Relaxed structures from a DFT study of the 180° domain wall on (11-20) in wurtzite Al0.833Sc0.083B0.083N

They can include metastable forms and reference structures, such as a clean host or a free molecule. Learned potentials proposed many of the starting structures, and made any amorphous part.

The alloy with the wall at one place (Al100B10N120Sc10), relaxed in r2SCAN+rVV10:
240
Lattice="9.8413 0 -0.0066 0 10.7456 -0.0117 -0.0505 2.6373 23.4409" pbc="T T T"
N 5.231 4.87 0.69
N 2.7 2.909 0.804
N 7.594 2.9 0.821
Al 9.595 2.932 0.816
N 0.269 4.703 0.804
Al 2.208 4.69 0.808
Al 7.132 4.731 0.834
N 2.9 8.304 0.783
Al 9.537 8.39 0.798
N 0.422 10.086 0.841
Al 2.317 10.059 0.827
Sc 4.82 2.878 0.883
Al 4.791 8.309 0.856
N 7.585 8.505 0.933
B 6.962 9.886 1.322
N 5.464 10.031 1.28
N 0.334 7.314 2.186
Al 2.244 1.961 2.334
N 2.822 5.568 2.345
Al 4.708 5.576 2.317
N 5.257 7.337 2.348
Al 2.228 7.357 2.258
N 7.695 10.814 2.282
N 3.061 10.959 2.312
Al 9.584 10.964 2.3
Al 7.13 1.919 2.374
N 0.301 2.009 2.359
Al 9.55 5.556 2.354
N 5.275 1.651 2.524
N 7.648 5.494 2.511
Al 7.115 7.343 2.454
B 4.735 10.916 2.479
N 5.459 4.558 3.767
N 2.73 8.32 3.79
Al 4.652 8.278 3.848
N 2.82 2.848 3.88
Al 4.721 2.777 3.929
Al 9.553 2.943 3.905
N 7.644 3.045 3.886
Al 2.214 4.633 3.855
B 7.085 4.644 3.85
N 0.347 4.701 3.9
Al 7.06 10.047 3.936
Al 2.295 10.132 3.867
N 5.155 10.109 3.858
N 0.409 10.244 3.898
N 7.609 8.269 4.004
Sc 9.722 8.265 3.958
Al 4.754 5.449 5.312
N 7.62 5.476 5.253
N 2.876 5.359 5.388
Al 9.557 5.562 5.448
N 5.076 7.281 5.363
N 5.235 1.939 5.512
Al 2.194 2.024 5.46
Al 7.115 2.045 5.455
N 0.304 2.053 5.476
Al 6.956 7.316 5.497
Al 4.63 10.925 5.475
N 2.761 10.968 5.495
N 7.687 10.973 5.45
Al 9.603 11.004 5.47
Sc 2.599 7.362 5.612
N 0.4 7.302 5.678
N 5.298 4.574 6.836
Al 7.155 4.635 6.912
Al 4.629 2.875 7.006
N 7.716 2.866 7.012
Al 9.581 2.913 7.044
Al 2.194 4.692 6.978
Al 7.104 10.104 7.036
N 2.737 2.884 7.052
N 0.269 4.707 7.058
N 7.597 8.249 7.114
Al 9.534 8.256 7.102
N 5.183 10.021 7.072
N 0.303 10.07 7.057
Al 2.208 10.148 7.085
N 3.111 8.513 7.327
B 4.583 8.691 7.464
N 2.857 5.743 8.38
Sc 4.997 5.767 8.432
N 7.501 5.544 8.517
N 5.402 7.874 8.45
B 6.953 7.984 8.481
N 0.276 2.044 8.633
Al 2.159 2.02 8.613
N 5.222 2.042 8.569
Al 7.106 2.073 8.59
Al 9.401 5.658 8.56
N 0.341 7.407 8.638
Al 2.236 7.465 8.644
Al 4.632 11.024 8.647
N 7.66 11.031 8.587
Al 9.549 10.989 8.619
N 2.744 11.006 8.654
N 7.589 8.357 9.746
Al 4.653 2.909 10.13
Sc 2.189 4.79 10.083
Al 9.426 8.303 10.097
Al 7.092 10.098 10.14
N 2.779 2.84 10.164
N 7.632 2.949 10.199
Al 9.504 2.954 10.176
N 5.186 4.702 10.245
N 0.081 4.791 10.187
Al 7.089 4.788 10.18
N 2.854 8.301 10.226
Al 4.758 8.361 10.197
N 0.271 10.079 10.194
Al 2.163 10.075 10.19
N 5.212 10.138 10.201
N 5.213 1.929 11.589
N 0.275 2.022 11.694
Al 2.175 1.997 11.689
Al 7.101 1.96 11.693
Al 4.62 5.658 11.717
Al 9.465 5.749 11.73
N 5.366 7.375 11.711
N 0.223 7.498 11.68
Al 2.127 7.452 11.706
N 7.674 10.917 11.741
N 2.688 10.97 11.746
Al 4.593 10.97 11.724
N 2.728 5.731 11.794
N 7.507 5.85 11.816
Al 9.585 10.992 11.758
B 6.822 7.16 12.088
N 7.15 8.162 13.206
Al 0.354 2.899 13.329
N 2.338 2.938 13.335
N 7.233 2.869 13.338
N 9.614 4.67 13.294
N 2.265 8.316 13.347
Al 0.354 8.361 13.349
Sc 5.101 2.901 13.352
Al 7.703 4.674 13.379
Al 2.8 4.76 13.376
N 4.699 4.868 13.376
Al 5.226 8.331 13.376
Al 7.752 10 13.389
Al 2.72 10.098 13.401
N 4.677 10.088 13.396
N 9.668 10.173 13.525
N 9.564 7.299 14.705
N 9.689 1.853 14.827
Al 0.347 5.568 14.849
Al 7.724 7.359 14.832
Al 7.783 1.921 14.87
Al 2.723 1.963 14.918
N 2.226 5.614 14.913
Al 5.274 5.639 14.928
N 7.145 5.591 14.91
Al 2.809 7.412 14.885
B 0.31 11.029 14.881
N 1.964 10.98 14.908
N 4.598 1.871 15.028
N 4.734 7.434 14.955
N 7.179 10.841 15.011
Al 5.287 10.906 14.973
N 9.433 10.396 16.247
N 2.158 8.344 16.339
B 7.84 10.254 16.349
Al 0.35 2.854 16.418
N 2.224 2.88 16.449
N 7.165 2.87 16.381
Al 2.8 4.659 16.441
N 4.698 4.694 16.435
Al 7.736 4.663 16.431
N 9.615 4.657 16.391
Sc 0.075 8.371 16.411
N 7.353 8.431 16.392
Al 2.741 10.089 16.42
Al 5.264 2.866 16.462
Al 5.405 8.34 16.501
N 4.633 10.024 16.467
N 7.234 10.862 17.745
Al 7.746 12.708 17.908
N 9.619 2.031 17.98
Al 0.319 5.538 18.004
N 2.193 5.466 17.991
Al 5.315 5.574 17.997
N 7.187 5.555 17.982
Sc 2.845 7.408 18.011
Al 7.636 7.393 18.043
N 2.211 10.929 18.007
Al 5.317 10.885 17.973
Al 0.3 10.998 17.956
Al 2.823 12.711 17.977
N 4.714 12.658 17.951
N 9.541 7.304 18.13
N 4.956 7.484 18.154
N 4.672 4.538 19.406
Al 5.296 2.767 19.503
N 7.179 2.849 19.474
Al 2.798 4.611 19.524
Al 7.772 4.649 19.538
Al 7.636 10.047 19.468
N 9.528 10.061 19.487
N 2.25 2.829 19.556
Al 0.365 2.865 19.554
N 9.655 4.65 19.567
Al 0.317 8.287 19.592
N 6.992 8.285 19.596
N 2.167 8.361 19.646
B 5.376 8.364 19.617
N 4.866 9.962 19.617
Al 2.9 10.061 19.572
N 4.733 7.669 20.905
N 4.741 12.378 20.908
Sc 5.219 5.637 21.028
B 5.358 10.927 21.011
N 6.97 10.956 21.013
Al 0.37 5.598 21.113
N 2.313 5.613 21.08
N 7.272 5.59 21.088
Al 7.746 7.404 21.12
N 9.622 7.392 21.134
Al 2.832 7.458 21.109
Al 0.332 10.923 21.069
N 2.205 10.907 21.087
Al 2.864 12.635 21.056
Al 7.717 12.713 21.057
N 9.611 12.695 21.069
Al 5.331 8.422 22.521
N 4.854 10.248 22.459
Al 0.352 2.844 22.624
N 2.323 2.812 22.6
N 7.245 2.853 22.579
N 4.657 4.546 22.595
Al 2.777 4.614 22.617
Al 7.746 4.592 22.606
N 9.685 4.64 22.635
Al 2.899 10.06 22.577
N 9.51 10.101 22.607
Al 7.593 10.153 22.62
Sc 5.293 2.637 22.712
Al 0.304 8.336 22.667
N 2.258 8.309 22.672
N 7.221 8.326 22.668

The alloy with the wall at one place (Al100B10N120Sc10), relaxed in r2SCAN+rVV10:
240
Lattice="9.8413 0 0.0052 0 10.7456 -0.0122 -0.1134 2.7505 23.4094" pbc="T T T"
N 7.635 8.234 0.577
Al 4.687 8.37 0.738
N 2.713 2.947 0.785
Al 9.518 2.885 0.839
Sc 4.882 2.984 0.791
N 7.558 2.953 0.794
N 0.208 4.655 0.836
Al 7.231 4.838 0.798
N 5.343 4.947 0.761
N 2.77 8.382 0.766
Al 9.523 8.358 0.775
N 5.299 10.106 0.8
Al 7.213 10.061 0.814
Al 2.141 4.707 0.862
Al 2.152 10.109 0.873
N 0.19 10.192 0.993
N 0.346 7.367 2.192
N 2.853 0.288 2.314
N 0.191 1.853 2.327
Al 2.135 1.998 2.299
Al 4.664 5.67 2.312
Al 2.225 7.432 2.267
N 5.214 7.448 2.261
Al 7.078 7.474 2.254
Al 4.729 10.955 2.335
Al 7.196 1.947 2.399
N 2.774 5.628 2.362
Al 9.577 5.622 2.357
N 7.714 5.704 2.373
B 9.499 10.988 2.397
N 5.339 1.927 2.46
N 7.839 10.879 2.451
N 2.801 8.445 3.744
N 0.31 10.365 3.716
N 5.236 4.642 3.785
Al 4.742 8.338 3.832
Al 2.188 10.203 3.829
N 2.725 2.886 3.859
Al 4.637 2.863 3.885
N 7.71 2.943 3.892
Al 9.575 2.901 3.9
N 0.303 4.714 3.9
Al 2.19 4.689 3.891
Al 7.12 4.731 3.869
Sc 9.605 8.385 3.884
N 7.508 8.509 3.853
N 5.454 10.098 3.869
B 7.077 10.061 3.903
Al 4.681 5.49 5.345
N 5.081 7.285 5.323
N 7.608 10.883 5.269
Al 2.169 2.038 5.448
N 5.194 1.975 5.441
Al 7.075 1.993 5.374
N 7.676 5.686 5.406
Al 6.956 7.467 5.43
Al 4.685 10.916 5.421
N 2.785 10.999 5.428
Al 9.531 11.031 5.379
N 0.282 2.057 5.481
N 2.802 5.434 5.465
Al 9.578 5.658 5.467
Sc 2.582 7.475 5.536
N 0.42 7.405 5.577
N 7.656 2.902 6.936
N 5.266 4.585 6.875
Al 7.129 4.733 6.945
N 5.149 9.937 6.931
Al 7.008 10.072 6.929
Al 4.58 2.846 6.966
N 2.692 2.92 7.044
Al 9.536 2.941 7.032
N 0.214 4.742 7.043
Al 2.105 4.71 7.016
N 7.694 8.35 6.958
Al 9.571 8.359 7.014
N 0.365 10.166 6.981
Al 2.297 10.236 7.063
N 3.018 8.529 7.313
B 4.511 8.771 7.475
Sc 4.651 5.876 8.346
Al 7.025 2.011 8.443
N 5.116 1.782 8.45
N 7.589 5.79 8.515
N 5.197 7.919 8.525
N 7.652 11.007 8.482
Al 9.521 11.047 8.52
N 2.59 5.71 8.556
Al 9.521 5.701 8.589
N 0.24 7.516 8.622
Al 7.076 7.636 8.564
N 0.238 2.089 8.65
Al 2.15 2.134 8.659
Al 2.122 7.53 8.659
N 2.921 11.133 8.685
B 4.428 11.308 8.922
N 7.377 3.039 9.953
N 5.169 4.912 10.001
Al 7.065 4.863 10.045
Al 9.262 2.99 10.146
N 0.195 4.73 10.146
Al 2.163 4.74 10.107
Al 9.499 8.448 10.141
Al 4.573 8.644 10.127
N 0.239 10.209 10.08
Al 2.135 10.217 10.144
Al 7.046 10.32 10.104
N 5.069 10.513 10.105
Sc 4.985 2.945 10.203
N 2.76 3.001 10.175
N 2.671 8.461 10.171
N 7.567 8.51 10.206
Al 0.335 5.696 11.742
N 7.189 5.702 11.717
N 9.628 7.456 11.725
N 4.704 7.733 11.742
Al 0.25 11.107 11.725
Al 2.815 2.14 11.816
N 2.356 5.705 11.757
Sc 5.084 5.73 11.794
Al 2.781 7.545 11.772
Al 7.712 7.467 11.808
N 2.187 11.132 11.778
N 9.251 2.08 11.863
Al 5.264 11.217 11.922
N 7.168 11.272 11.854
N 4.678 2.192 12.143
B 7.746 1.916 12.171
N 7.071 2.877 13.183
Al 7.676 4.778 13.242
N 9.532 10.092 13.16
Al 0.248 3.048 13.292
N 2.109 3.007 13.286
Al 2.805 4.718 13.328
N 9.562 4.819 13.269
Al 0.272 8.341 13.276
N 2.166 8.396 13.311
Al 5.312 8.39 13.346
Al 7.698 10.119 13.347
Al 2.808 10.179 13.283
B 5.202 2.934 13.382
N 4.732 10.171 13.375
N 4.739 4.473 13.456
N 7.201 8.276 13.473
N 4.777 2.173 14.745
Al 2.836 2.15 14.805
Al 0.257 5.692 14.838
N 2.172 5.655 14.822
N 7.202 5.832 14.825
Al 2.764 7.427 14.807
N 4.643 7.419 14.791
B 7.766 7.457 14.841
N 9.382 7.466 14.827
N 2.306 11.12 14.799
Al 7.662 2.151 14.866
N 9.519 2.276 14.871
Al 5.3 5.629 14.878
Sc 0.225 11.065 14.88
Al 5.324 11.108 14.915
N 7.228 11.068 14.903
N 7.214 8.211 16.212
N 2.104 8.23 16.326
Al 5.331 8.306 16.321
Al 0.318 3.032 16.435
N 2.239 2.986 16.397
Al 5.257 2.971 16.388
N 7.123 3.037 16.415
N 4.673 4.749 16.41
Al 2.779 4.786 16.395
Al 7.718 4.846 16.402
N 9.596 4.818 16.423
Al 0.227 8.309 16.392
Sc 2.86 10.137 16.492
Al 7.583 10.095 16.506
N 9.484 10.069 16.569
N 4.979 10.217 16.574
N 4.629 7.409 17.792
Al 5.239 5.653 17.931
Al 2.735 7.432 17.886
Al 7.748 7.479 17.91
N 4.765 12.654 17.889
Al 2.82 12.827 17.945
N 9.524 2.116 17.963
N 2.208 5.642 17.97
Al 0.327 5.66 17.983
N 7.124 5.707 17.974
N 9.603 7.429 17.971
Al 0.204 11.068 18.021
B 5.356 11.075 18.047
N 2.058 11.154 18.042
Al 7.637 12.814 17.98
N 7.015 10.979 18.169
N 2.197 8.495 19.345
N 4.661 10.444 19.314
Sc 5.244 8.482 19.417
Al 5.232 2.934 19.49
Al 0.321 2.974 19.52
N 2.227 2.958 19.503
N 7.109 2.977 19.54
Al 2.789 4.733 19.507
N 4.678 4.751 19.463
Al 7.693 4.776 19.511
N 9.571 4.757 19.514
Al 0.261 8.426 19.464
N 7.321 8.57 19.456
N 9.354 10.188 19.532
Al 2.77 10.277 19.486
B 7.755 10.127 19.584
Al 5.256 5.67 21.019
N 7.147 5.761 21.036
Al 7.767 7.575 21.033
N 7.243 10.864 21.034
Al 5.326 11.07 20.994
N 4.661 12.809 21.048
N 2.152 5.524 21.058
Al 0.291 5.636 21.07
Sc 2.667 7.49 21.105
N 4.745 7.466 21.132
N 9.675 7.474 21.055
Al 0.222 11.046 21.053
N 2.114 11.038 21.057
Al 2.754 12.816 21.092
Al 7.716 12.76 21.058
N 9.58 12.843 21.09
N 4.656 4.674 22.451
B 7.823 10.106 22.53
N 4.634 10.197 22.478
N 9.41 10.152 22.548
N 2.144 2.945 22.63
Al 5.264 2.954 22.564
N 7.167 2.969 22.572
Al 2.754 4.691 22.599
Al 7.646 4.764 22.554
N 9.534 4.769 22.601
Al 5.35 8.517 22.56
N 7.297 8.6 22.564
Al 2.742 10.18 22.582
Al 0.233 3.007 22.662
Al 0.201 8.402 22.655
N 2.081 8.49 22.759

The alloy with the wall at one place (Al100B10N120Sc10), relaxed in r2SCAN+rVV10:
240
Lattice="9.8413 0 0 0 10.7456 0 -0.101 2.724 23.4126" pbc="T T T"
N 7.646 8.225 0.584
Al 4.701 8.358 0.734
N 2.728 2.933 0.782
N 7.572 2.939 0.804
Al 9.531 2.87 0.826
Sc 4.899 2.967 0.791
N 0.221 4.641 0.825
Al 2.155 4.693 0.846
Al 7.247 4.826 0.791
N 5.359 4.932 0.757
Al 9.532 8.344 0.757
N 2.784 8.37 0.76
Al 7.226 10.05 0.82
N 5.312 10.095 0.819
Al 2.166 10.097 0.864
N 0.201 10.18 0.991
N 0.361 7.348 2.179
Al 7.093 7.459 2.249
N 2.868 0.271 2.311
N 0.206 1.835 2.321
Al 2.153 1.982 2.29
Al 9.593 5.602 2.34
Al 4.68 5.654 2.304
Al 2.238 7.412 2.251
N 5.227 7.436 2.264
Al 7.212 1.931 2.408
N 2.791 5.61 2.35
N 7.729 5.686 2.377
Al 4.745 10.94 2.37
B 9.514 10.968 2.396
N 5.356 1.911 2.47
N 7.849 10.862 2.477
N 2.809 8.419 3.739
N 0.324 10.342 3.71
N 5.256 4.638 3.79
Al 4.749 8.321 3.83
Al 2.203 10.18 3.815
N 2.75 2.867 3.852
Al 4.661 2.853 3.889
N 7.729 2.917 3.919
Al 9.597 2.875 3.886
N 0.323 4.687 3.887
Al 2.212 4.67 3.875
Al 7.139 4.709 3.871
Sc 9.622 8.362 3.862
N 7.523 8.488 3.861
B 7.087 10.034 3.93
N 5.458 10.078 3.927
Al 4.7 5.494 5.347
N 5.099 7.303 5.342
N 7.605 10.841 5.3
Al 2.2 2.015 5.433
N 5.225 1.958 5.443
Al 7.101 1.965 5.404
N 2.824 5.425 5.443
Al 9.604 5.625 5.445
N 7.698 5.654 5.418
Al 6.977 7.436 5.422
N 2.809 10.966 5.415
Al 9.537 10.998 5.361
N 0.306 2.023 5.467
Sc 2.587 7.452 5.526
Al 4.695 10.917 5.475
N 0.426 7.374 5.559
N 5.301 4.568 6.857
N 0.374 10.101 6.939
Al 4.647 2.832 6.971
N 2.764 2.916 7.006
N 7.69 2.867 7.004
Al 9.57 2.908 7.012
N 0.254 4.706 7.024
Al 2.152 4.689 7.001
Al 7.154 4.685 6.952
N 7.681 8.304 6.969
Al 9.57 8.315 6.995
Al 7.023 10.043 6.987
Al 2.269 10.189 7.024
N 5.092 10.091 7.236
N 3.046 8.508 7.31
B 4.489 8.733 7.572
N 5.178 1.76 8.434
Sc 4.766 5.787 8.391
Al 7.09 1.912 8.496
N 0.342 2.017 8.542
N 2.653 5.681 8.515
Al 9.548 5.676 8.535
N 5.203 7.832 8.501
N 7.721 10.95 8.45
Al 9.599 11.007 8.465
N 2.939 11.097 8.527
Al 2.24 2.054 8.556
N 7.545 5.654 8.57
N 0.261 7.457 8.571
Al 2.182 7.466 8.612
Al 7.124 7.522 8.559
B 4.56 11.099 8.562
N 4.698 4.742 10.102
Al 2.803 4.769 10.149
Al 7.789 10.161 10.148
N 9.687 10.154 10.126
N 4.798 10.402 10.099
N 7.351 2.761 10.242
Al 0.362 2.96 10.159
N 2.329 2.959 10.217
Al 7.762 4.665 10.224
N 9.678 4.735 10.157
Al 0.364 8.391 10.201
N 2.272 8.431 10.203
Al 5.322 8.591 10.212
Al 2.888 10.198 10.172
Sc 5.175 2.827 10.252
N 7.218 8.408 10.253
B 7.938 1.869 11.332
N 9.427 2.047 11.655
Al 0.375 5.664 11.708
N 2.318 5.692 11.724
N 7.224 5.662 11.697
N 9.652 7.438 11.7
Al 2.812 7.536 11.732
N 4.687 7.688 11.706
Al 0.368 11.027 11.674
N 2.255 11.072 11.704
N 7.277 11.253 11.651
Al 2.838 2.106 11.84
Sc 5.176 5.671 11.798
Al 7.773 7.443 11.779
Al 5.355 11.19 11.806
N 4.698 2.168 12.114
N 9.58 10.093 13.134
Al 0.219 3.017 13.245
N 9.56 4.802 13.239
N 2.094 2.991 13.271
Al 2.776 4.723 13.322
Al 7.658 4.8 13.312
Al 0.293 8.332 13.277
N 2.195 8.382 13.286
Al 5.337 8.381 13.319
Al 2.858 10.16 13.26
N 4.798 10.177 13.303
Al 7.736 10.165 13.285
B 5.312 3.028 13.446
N 6.854 3.135 13.439
N 7.23 8.289 13.424
N 4.655 4.541 13.462
Al 2.842 2.152 14.795
N 4.749 2.183 14.762
Al 7.617 2.206 14.829
N 9.488 2.284 14.824
Al 0.25 5.686 14.824
N 2.156 5.664 14.816
N 7.202 5.907 14.841
Al 2.772 7.43 14.795
N 4.65 7.451 14.784
B 7.769 7.465 14.839
N 9.392 7.467 14.81
N 2.319 11.112 14.754
N 7.24 11.089 14.848
Al 5.287 5.654 14.873
Sc 0.225 11.081 14.857
Al 5.337 11.132 14.868
N 7.224 8.241 16.202
N 2.112 8.242 16.314
Al 5.341 8.328 16.309
Al 0.297 3.032 16.406
N 2.221 2.984 16.385
Al 5.265 2.971 16.39
Al 2.777 4.782 16.38
N 4.674 4.755 16.406
Al 7.704 4.847 16.4
N 9.584 4.819 16.405
Al 0.233 8.318 16.376
N 7.128 3.033 16.458
Sc 2.873 10.148 16.462
Al 7.584 10.121 16.469
N 9.489 10.081 16.54
N 4.993 10.236 16.548
N 4.635 7.419 17.778
N 9.532 2.115 17.948
Al 5.241 5.659 17.923
Al 2.74 7.436 17.868
Al 7.753 7.492 17.892
N 4.763 12.656 17.909
Al 2.818 12.829 17.944
N 2.21 5.643 17.959
Al 0.327 5.66 17.966
N 7.125 5.719 17.976
N 9.609 7.433 17.95
Al 0.211 11.068 18.001
N 2.067 11.149 18.025
B 5.36 11.083 18.034
Al 7.644 12.815 17.998
N 7.024 10.978 18.164
N 2.203 8.491 19.338
N 4.669 10.439 19.305
Al 0.268 8.424 19.449
Sc 5.251 8.478 19.407
N 7.328 8.57 19.449
Al 5.238 2.932 19.488
Al 0.327 2.972 19.506
N 2.233 2.956 19.497
Al 2.793 4.732 19.494
N 4.683 4.751 19.459
Al 7.697 4.775 19.504
N 9.577 4.756 19.498
N 9.361 10.186 19.512
Al 2.778 10.273 19.469
N 7.116 2.975 19.554
B 7.762 10.123 19.561
Al 5.264 5.664 21.013
N 7.155 5.756 21.039
N 9.684 7.468 21.039
Al 7.776 7.57 21.021
N 7.252 10.858 21.042
Al 0.231 11.041 21.038
N 2.124 11.031 21.048
Al 5.335 11.063 20.985
N 2.16 5.517 21.054
Al 0.298 5.629 21.059
Sc 2.674 7.484 21.09
N 4.752 7.46 21.127
Al 2.763 12.81 21.081
N 4.669 12.803 21.053
Al 7.725 12.755 21.061
N 9.59 12.838 21.078
N 4.67 4.665 22.452
B 7.83 10.098 22.506
N 9.418 10.145 22.53
N 4.647 10.188 22.476
N 2.154 2.937 22.626
Al 5.274 2.942 22.57
N 7.178 2.959 22.583
Al 2.767 4.682 22.59
Al 7.654 4.755 22.551
N 9.543 4.76 22.589
Al 0.211 8.394 22.642
Al 5.361 8.506 22.552
N 7.308 8.591 22.559
Al 2.755 10.172 22.57
Al 0.244 2.999 22.653
N 2.091 8.482 22.751

The alloy with the wall at one place (Al100B10N120Sc10), relaxed in r2SCAN+rVV10:
240
Lattice="9.8413 0 0 0 10.7456 0 -0.101 2.724 23.4126" pbc="T T T"
N 7.648 8.235 0.578
Al 4.703 8.372 0.741
N 2.729 2.944 0.778
Al 9.534 2.882 0.825
Sc 4.899 2.982 0.784
N 7.574 2.953 0.789
N 0.223 4.652 0.83
Al 7.248 4.838 0.794
N 5.36 4.946 0.762
N 2.787 8.38 0.764
Al 9.535 8.355 0.761
N 5.315 10.109 0.821
Al 7.231 10.063 0.821
Al 2.157 4.704 0.856
Al 2.167 10.107 0.873
N 0.205 10.19 0.991
N 0.36 7.367 2.184
N 2.867 0.289 2.317
N 0.208 1.854 2.32
Al 2.152 2.001 2.295
Al 9.593 5.623 2.343
Al 4.678 5.675 2.308
Al 2.237 7.431 2.262
N 5.227 7.456 2.27
Al 7.092 7.48 2.253
Al 7.21 1.954 2.397
N 2.79 5.629 2.355
N 7.729 5.709 2.368
Al 4.744 10.961 2.371
B 9.512 10.994 2.404
N 5.353 1.935 2.463
N 7.851 10.889 2.468
N 2.806 8.443 3.744
N 0.319 10.37 3.717
N 5.252 4.667 3.793
Al 4.744 8.348 3.836
Al 2.198 10.205 3.828
N 2.745 2.894 3.852
Al 4.654 2.882 3.883
Al 9.594 2.905 3.884
N 7.727 2.952 3.889
N 0.321 4.718 3.89
Al 2.209 4.697 3.888
Al 7.137 4.742 3.866
Sc 9.617 8.391 3.865
N 7.518 8.521 3.857
N 5.454 10.106 3.928
B 7.08 10.063 3.935
N 7.601 10.887 5.293
Al 2.193 2.043 5.441
N 5.212 1.991 5.432
Al 7.091 2.009 5.376
Al 4.698 5.528 5.351
N 7.693 5.704 5.397
Al 9.598 5.665 5.448
N 5.094 7.34 5.353
Al 6.975 7.484 5.427
N 2.799 10.991 5.432
Al 9.535 11.036 5.373
N 0.304 2.057 5.46
N 2.819 5.457 5.46
Sc 2.578 7.487 5.542
Al 4.687 10.949 5.476
N 0.42 7.418 5.568
N 7.685 2.916 6.927
N 5.294 4.609 6.861
Al 7.157 4.742 6.934
N 2.739 2.933 7.018
Al 4.628 2.865 6.962
Al 9.564 2.945 7.005
N 0.244 4.749 7.02
Al 2.135 4.714 7.017
N 7.677 8.378 6.956
Al 9.567 8.369 7
Al 7.026 10.115 6.991
N 0.357 10.16 6.966
Al 2.268 10.232 7.06
N 5.085 10.118 7.214
N 3.036 8.532 7.326
B 4.492 8.765 7.55
N 5.168 1.789 8.417
Sc 4.688 5.824 8.38
Al 7.077 2.033 8.464
N 7.608 5.786 8.504
N 5.207 7.881 8.518
N 7.694 11.018 8.511
Al 9.564 11.05 8.521
N 0.303 2.082 8.579
Al 2.208 2.106 8.612
N 2.62 5.694 8.569
Al 9.547 5.714 8.55
N 0.269 7.531 8.598
Al 7.101 7.628 8.556
N 2.925 11.097 8.626
B 4.549 11.121 8.611
Al 2.155 7.513 8.665
N 7.527 3.003 9.971
N 5.255 4.816 10.007
Al 7.115 4.787 10.027
N 5.104 10.424 10.028
Al 9.405 2.972 10.107
N 0.206 4.771 10.121
Al 9.536 8.441 10.145
N 0.277 10.227 10.125
Al 6.998 10.323 10.113
Sc 4.886 2.854 10.191
N 2.754 2.991 10.172
Al 2.146 4.766 10.163
N 2.719 8.404 10.222
N 7.654 8.52 10.178
Al 4.598 8.569 10.159
Al 2.182 10.209 10.164
Al 9.464 5.676 11.638
N 0.194 7.429 11.64
N 5.269 7.725 11.648
Al 9.421 11.149 11.633
N 0.207 2.117 11.654
Al 2.112 2.076 11.662
N 2.732 5.672 11.718
Sc 4.869 5.709 11.726
N 7.497 5.699 11.651
Al 2.126 7.426 11.7
Al 7.157 7.544 11.706
N 2.74 11.072 11.717
Al 4.625 11.076 11.768
N 7.436 11.28 11.804
N 5.3 2.036 12.111
B 6.757 1.85 12.219
N 9.525 10.07 13.131
N 7.029 2.9 13.325
N 2.206 2.983 13.289
Al 0.318 3.05 13.279
Al 2.867 4.678 13.307
Al 7.634 4.752 13.291
N 9.532 4.777 13.266
Al 0.23 8.324 13.282
N 2.158 8.355 13.324
Al 2.809 10.095 13.317
N 4.83 4.449 13.428
Al 5.328 8.371 13.372
N 4.749 10.114 13.391
Al 7.676 10.094 13.371
B 5.359 2.957 13.463
N 7.238 8.248 13.508
N 4.8 2.152 14.733
Al 2.877 2.119 14.778
N 9.558 2.25 14.835
N 2.195 5.612 14.797
Al 0.28 5.659 14.807
N 7.207 5.819 14.837
Al 2.774 7.386 14.787
N 4.652 7.385 14.784
B 7.785 7.44 14.835
N 9.394 7.431 14.817
Sc 0.25 11.038 14.837
N 2.318 11.093 14.786
Al 7.717 2.12 14.896
Al 5.316 5.608 14.872
Al 5.338 11.084 14.896
N 7.239 11.054 14.911
N 7.229 8.196 16.216
N 2.126 8.198 16.314
Al 5.345 8.287 16.316
Al 5.28 2.943 16.387
Al 0.35 3.005 16.417
N 2.267 2.953 16.384
N 7.149 3.013 16.428
N 4.692 4.72 16.4
Al 2.796 4.753 16.379
Al 7.742 4.823 16.404
N 9.621 4.792 16.401
Al 0.25 8.284 16.381
Sc 2.869 10.112 16.483
Al 7.607 10.074 16.505
N 9.511 10.051 16.541
N 4.989 10.201 16.57
N 4.647 7.386 17.785
N 9.547 2.097 17.947
Al 5.257 5.63 17.92
Al 2.754 7.407 17.875
Al 7.765 7.46 17.905
N 4.787 12.632 17.903
Al 2.841 12.805 17.95
Al 0.347 5.638 17.968
N 2.227 5.616 17.956
N 7.143 5.687 17.97
N 9.621 7.409 17.957
Al 0.227 11.048 18.004
N 2.08 11.133 18.037
B 5.371 11.056 18.043
Al 7.66 12.795 17.999
N 7.038 10.957 18.171
N 2.217 8.475 19.336
N 4.681 10.426 19.316
Sc 5.26 8.464 19.409
N 2.247 2.94 19.496
Al 5.251 2.918 19.49
Al 0.341 2.957 19.511
N 7.129 2.96 19.544
Al 2.808 4.716 19.497
N 4.697 4.734 19.458
N 9.59 4.741 19.5
Al 7.712 4.76 19.508
Al 0.279 8.41 19.453
N 7.338 8.554 19.45
N 9.372 10.173 19.515
Al 2.789 10.259 19.482
B 7.772 10.112 19.568
N 2.17 5.512 21.048
Al 5.272 5.658 21.012
N 7.164 5.75 21.03
N 9.693 7.463 21.043
Al 7.785 7.564 21.028
N 7.261 10.853 21.038
Al 0.239 11.034 21.042
Al 5.344 11.057 20.994
Al 0.308 5.623 21.06
Sc 2.683 7.478 21.1
N 4.761 7.456 21.131
N 2.132 11.025 21.052
Al 7.734 12.749 21.063
Al 2.772 12.803 21.088
N 4.679 12.798 21.053
N 9.598 12.832 21.08
N 4.673 4.665 22.448
Al 7.661 4.757 22.55
B 7.836 10.1 22.512
N 9.423 10.146 22.535
N 4.652 10.193 22.483
N 2.161 2.937 22.627
Al 5.279 2.945 22.57
N 7.182 2.961 22.575
Al 2.772 4.683 22.593
N 9.55 4.762 22.589
Al 0.217 8.396 22.647
Al 5.365 8.51 22.557
N 7.313 8.593 22.558
Al 2.76 10.174 22.581
Al 0.25 3 22.656
N 2.097 8.484 22.753
